Relaxed crystal structures

Pb7HfSn8Te16 (C2/m), relaxed in r2SCAN+rVV10:
{"group": "C2/m", "cell": {"a": 12.771, "b": 17.648, "c": 10.882, "beta": 122.23}, "sites": [["Pb", "2a", 0, 0, 0], ["Pb", "4f", 0.25, 0.25, 0.5], ["Pb", "4g", 0, 0.248, 0], ["Pb", "4i", 0.2505, 0, 0.5023], ["Hf", "2b", 0, 0.5, 0], ["Sn", "8j", 0.1245, 0.1251, 0.7486], ["Sn", "8j", 0.1259, 0.375, 0.75], ["Te", "2c", 0, 0, 0.5], ["Te", "2d", 0, 0.5, 0.5], ["Te", "4e", 0.25, 0.25, 0], ["Te", "4h", 0, 0.2488, 0.5], ["Te", "4i", 0.2715, 0, 0.0043], ["Te", "8j", 0.1102, 0.3838, 0.2281], ["Te", "8j", 0.1228, 0.1242, 0.2517]]}

Pb8Sn7RuTe16 (Cm), relaxed in r2SCAN+rVV10:
{"group": "Cm", "cell": {"a": 12.781, "b": 17.981, "c": 11.035, "beta": 124.84}, "sites": [["Pb", "4b", 0, 0.1229, 0], ["Pb", "4b", 0.0044, 0.3753, 0.0049], ["Pb", "4b", 0.249, 0.1258, 0.5027], ["Pb", "4b", 0.2586, 0.3764, 0.5081], ["Sn", "2a", 0.3726, 0, 0.2511], ["Sn", "2a", 0.5959, 0, 0.7395], ["Sn", "2a", 0.8808, 0, 0.2667], ["Sn", "4b", 0.1214, 0.2496, 0.7491], ["Sn", "4b", 0.3553, 0.2406, 0.2201], ["Ru", "2a", 0.1314, 0, 0.7556], ["Te", "2a", 0.1351, 0, 0.2564], ["Te", "2a", 0.3626, 0, 0.7582], ["Te", "2a", 0.6356, 0, 0.2572], ["Te", "2a", 0.9245, 0, 0.7569], ["Te", "4b", 0.008, 0.3763, 0.5112], ["Te", "4b", 0.0284, 0.1047, 0.5483], ["Te", "4b", 0.1364, 0.2493, 0.2541], ["Te", "4b", 0.2491, 0.1127, 0.9877], ["Te", "4b", 0.2577, 0.3718, 0.0082], ["Te", "4b", 0.3848, 0.2497, 0.7565]]}

Pb8Sn7WTe16 (Cm), relaxed in r2SCAN+rVV10:
{"group": "Cm", "cell": {"a": 12.803, "b": 18.039, "c": 11.059, "beta": 125.22}, "sites": [["Pb", "4b", 0.0002, 0.1244, 0.0001], ["Pb", "4b", 0, 0.3755, 0], ["Pb", "4b", 0.248, 0.3756, 0.4976], ["Pb", "4b", 0.2494, 0.1247, 0.4985], ["Sn", "2a", 0.1313, 0, 0.7554], ["Sn", "2a", 0.6285, 0, 0.7497], ["Sn", "2a", 0.8805, 0, 0.2579], ["Sn", "4b", 0.133, 0.251, 0.7562], ["Sn", "4b", 0.3802, 0.2493, 0.2531], ["W", "2a", 0.3724, 0, 0.2482], ["Te", "2a", 0.1456, 0, 0.2476], ["Te", "2a", 0.3681, 0, 0.7472], ["Te", "2a", 0.5963, 0, 0.247], ["Te", "2a", 0.8682, 0, 0.7471], ["Te", "4b", 0.1182, 0.2499, 0.2472], ["Te", "4b", 0.2445, 0.3744, 0.9937], ["Te", "4b", 0.257, 0.1133, 0.019], ["Te", "4b", 0.3668, 0.2502, 0.7475], ["Te", "4b", 0.4838, 0.1137, 0.4729], ["Te", "4b", 0.4947, 0.3752, 0.4947]]}

Pb7HfSn8Te16 (P1), relaxed in r2SCANh:
{"group": "P1", "cell": {"a": 11.133, "b": 10.844, "c": 10.949, "alpha": 71.66, "beta": 108.56, "gamma": 71.86}, "sites": [["Hf", "1a", -0.0007, 0.0032, 0.9954], ["Pb", "1a", 0.4868, -0.0004, 0.4862], ["Pb", "1a", 0.7522, 0.5001, 0.7517], ["Pb", "1a", 0.2511, 0.5013, 0.2534], ["Pb", "1a", 0.2525, -0.0011, 0.7494], ["Pb", "1a", 0.7496, 0.0028, 0.2511], ["Pb", "1a", -0.0037, 0.5022, 0.4956], ["Pb", "1a", 0.4876, 0.5119, -0.0016], ["Sn", "1a", 0.2392, 0.2612, 0.002], ["Sn", "1a", 0.7445, 0.2577, 0.4995], ["Sn", "1a", -0.0056, 0.7487, 0.7569], ["Sn", "1a", 0.5011, 0.7426, 0.2615], ["Sn", "1a", 0.4904, 0.2505, 0.7538], ["Sn", "1a", -0.0059, 0.2461, 0.2544], ["Sn", "1a", 0.2443, 0.7549, 0.5005], ["Sn", "1a", 0.7392, 0.7601, -0.0018], ["Te", "1a", 0.2244, 0.0101, 0.2248], ["Te", "1a", 0.01, 0.2291, 0.7715], ["Te", "1a", 0.7794, -0.0061, 0.7712], ["Te", "1a", 0.503, 0.252, 0.2519], ["Te", "1a", 0.0072, 0.4995, 0], ["Te", "1a", 0.75, 0.75, 0.4973], ["Te", "1a", 0.5115, 0.4952, 0.5007], ["Te", "1a", 0.229, 0.7708, -0.0034], ["Te", "1a", 0.506, -0.0005, -0.0027], ["Te", "1a", 0.2552, 0.2494, 0.5017], ["Te", "1a", 0.0096, -0.0048, 0.4989], ["Te", "1a", 0.7796, 0.2274, 0.0042], ["Te", "1a", 0.2539, 0.4985, 0.7449], ["Te", "1a", -0.0041, 0.7723, 0.2244], ["Te", "1a", 0.7449, 0.5064, 0.2464], ["Te", "1a", 0.5034, 0.7471, 0.7473]]}

Pb8PdSn7Te16 (Cm), relaxed in r2SCAN:
{"group": "Cm", "cell": {"a": 13.094, "b": 18.13, "c": 11.188, "beta": 125.78}, "sites": [["Pb", "4b", 0, 0.1221, 0], ["Pb", "4b", 0.0025, 0.3762, 0.9986], ["Pb", "4b", 0.2446, 0.3764, 0.4913], ["Pb", "4b", 0.2488, 0.1234, 0.4933], ["Pd", "2a", 0.8668, 0, 0.2525], ["Sn", "2a", 0.1218, 0, 0.7519], ["Sn", "2a", 0.3754, 0, 0.2352], ["Sn", "2a", 0.6313, 0, 0.7695], ["Sn", "4b", 0.1016, 0.2392, 0.7135], ["Sn", "4b", 0.3686, 0.2499, 0.2474], ["Te", "2a", 0.1462, 0, 0.2453], ["Te", "2a", 0.3907, 0, 0.7462], ["Te", "2a", 0.6293, 0, 0.2455], ["Te", "2a", 0.889, 0, 0.7443], ["Te", "4b", 0.0047, 0.3691, 0.4926], ["Te", "4b", 0.1387, 0.2496, 0.2446], ["Te", "4b", 0.2563, 0.1244, 0.993], ["Te", "4b", 0.2789, 0.3984, 0.0407], ["Te", "4b", 0.3904, 0.2509, 0.7423], ["Te", "4b", 0.496, 0.385, 0.4759]]}

Pb8Sn7IrTe16 (Cm), relaxed in r2SCAN+rVV10:
{"group": "Cm", "cell": {"a": 12.752, "b": 17.983, "c": 11.024, "beta": 125.15}, "sites": [["Pb", "4b", 0, 0.1239, 0], ["Pb", "4b", 0.0002, 0.3757, 0.9989], ["Pb", "4b", 0.2462, 0.1241, 0.4957], ["Pb", "4b", 0.2504, 0.375, 0.4979], ["Sn", "2a", 0.1247, 0, 0.743], ["Sn", "2a", 0.3916, 0, 0.2593], ["Sn", "2a", 0.6301, 0, 0.7536], ["Sn", "4b", 0.1375, 0.2525, 0.7642], ["Sn", "4b", 0.3785, 0.2512, 0.2503], ["Ir", "2a", 0.8723, 0, 0.2475], ["Te", "2a", 0.0849, 0, 0.2463], ["Te", "2a", 0.3689, 0, 0.7463], ["Te", "2a", 0.651, 0, 0.2465], ["Te", "2a", 0.869, 0, 0.7465], ["Te", "4b", 0.119, 0.2501, 0.2465], ["Te", "4b", 0.2451, 0.1265, 0.9936], ["Te", "4b", 0.2605, 0.3904, 0.0255], ["Te", "4b", 0.3669, 0.25, 0.7474], ["Te", "4b", 0.4783, 0.3922, 0.461], ["Te", "4b", 0.495, 0.1241, 0.4933]]}

Pb8RhSn7Te16 (P1), relaxed in r2SCAN+rVV10:
{"group": "P1", "cell": {"a": 11.105, "b": 11.067, "c": 11.042, "alpha": 70.92, "beta": 109.71, "gamma": 70.19}, "sites": [["Pb", "1a", 0, 0, 0], ["Pb", "1a", 0.4977, 0.0023, 0.4953], ["Pb", "1a", 0.7485, 0.4998, 0.7492], ["Pb", "1a", 0.2551, 0.495, 0.251], ["Pb", "1a", 0.2546, -0.0021, 0.7535], ["Pb", "1a", 0.7432, 0.0021, 0.2463], ["Pb", "1a", 0.0023, 0.5025, 0.4999], ["Pb", "1a", 0.4978, 0.4966, 0.0012], ["Rh", "1a", 0.2422, 0.2636, 0.9848], ["Sn", "1a", 0.7778, 0.2559, 0.5153], ["Sn", "1a", 0.0043, 0.7539, 0.7461], ["Sn", "1a", 0.4942, 0.7643, 0.2454], ["Sn", "1a", 0.4965, 0.2569, 0.7508], ["Sn", "1a", 0.0015, 0.2541, 0.2492], ["Sn", "1a", 0.2562, 0.7503, 0.5002], ["Sn", "1a", 0.7798, 0.733, -0.0062], ["Te", "1a", 0.247, -0.0081, 0.2557], ["Te", "1a", 0.0206, 0.2474, 0.7744], ["Te", "1a", 0.7517, -0.0119, 0.7553], ["Te", "1a", 0.453, 0.2469, 0.2069], ["Te", "1a", 0.0203, 0.4709, 0.0029], ["Te", "1a", 0.7468, 0.746, 0.5], ["Te", "1a", 0.4996, 0.4915, 0.5059], ["Te", "1a", 0.247, 0.746, 0.0001], ["Te", "1a", 0.4523, 0.0389, 0.0032], ["Te", "1a", 0.2465, 0.246, 0.5], ["Te", "1a", -0.004, -0.0024, 0.5046], ["Te", "1a", 0.7469, 0.2458, 0.0003], ["Te", "1a", 0.2479, 0.4773, 0.7702], ["Te", "1a", -0.0058, 0.7454, 0.2447], ["Te", "1a", 0.7508, 0.4911, 0.2577], ["Te", "1a", 0.4974, 0.7453, 0.7507]]}

Pb7ZrSn8Te16 (C2/m), relaxed in r2SCAN+rVV10:
{"group": "C2/m", "cell": {"a": 12.776, "b": 17.942, "c": 11.021, "beta": 124.5}, "sites": [["Pb", "2a", 0, 0, 0], ["Pb", "4f", 0.25, 0.25, 0.5], ["Pb", "4g", 0, 0.2496, 0], ["Pb", "4i", 0.2501, 0, 0.5003], ["Zr", "2b", 0, 0.5, 0], ["Sn", "8j", 0.1249, 0.125, 0.7501], ["Sn", "8j", 0.1253, 0.3752, 0.7504], ["Te", "2c", 0, 0, 0.5], ["Te", "2d", 0, 0.5, 0.5], ["Te", "4e", 0.25, 0.25, 0], ["Te", "4h", 0, 0.2497, 0.5], ["Te", "4i", 0.264, 0, 0.0008], ["Te", "8j", 0.117, 0.3821, 0.235], ["Te", "8j", 0.1249, 0.1249, 0.2505]]}

Pb8Sn7TaTe16 (Cm), relaxed in r2SCAN+rVV10:
{"group": "Cm", "cell": {"a": 12.819, "b": 17.979, "c": 11.066, "beta": 124.56}, "sites": [["Pb", "4b", 0, 0.1239, 0], ["Pb", "4b", 0.0037, 0.375, 0.0029], ["Pb", "4b", 0.2498, 0.126, 0.5005], ["Pb", "4b", 0.2562, 0.376, 0.5051], ["Sn", "2a", 0.3698, 0, 0.244], ["Sn", "2a", 0.6017, 0, 0.7366], ["Sn", "2a", 0.8729, 0, 0.25], ["Sn", "4b", 0.1178, 0.25, 0.74], ["Sn", "4b", 0.3579, 0.2449, 0.2258], ["Ta", "2a", 0.1248, 0, 0.7473], ["Te", "2a", 0.1374, 0, 0.2571], ["Te", "2a", 0.3676, 0, 0.7593], ["Te", "2a", 0.638, 0, 0.2581], ["Te", "2a", 0.9067, 0, 0.7576], ["Te", "4b", 0.0096, 0.3752, 0.5106], ["Te", "4b", 0.0206, 0.1154, 0.5299], ["Te", "4b", 0.1372, 0.2498, 0.2557], ["Te", "4b", 0.2526, 0.1139, 0.9921], ["Te", "4b", 0.2598, 0.3743, 0.01], ["Te", "4b", 0.387, 0.2498, 0.7573]]}
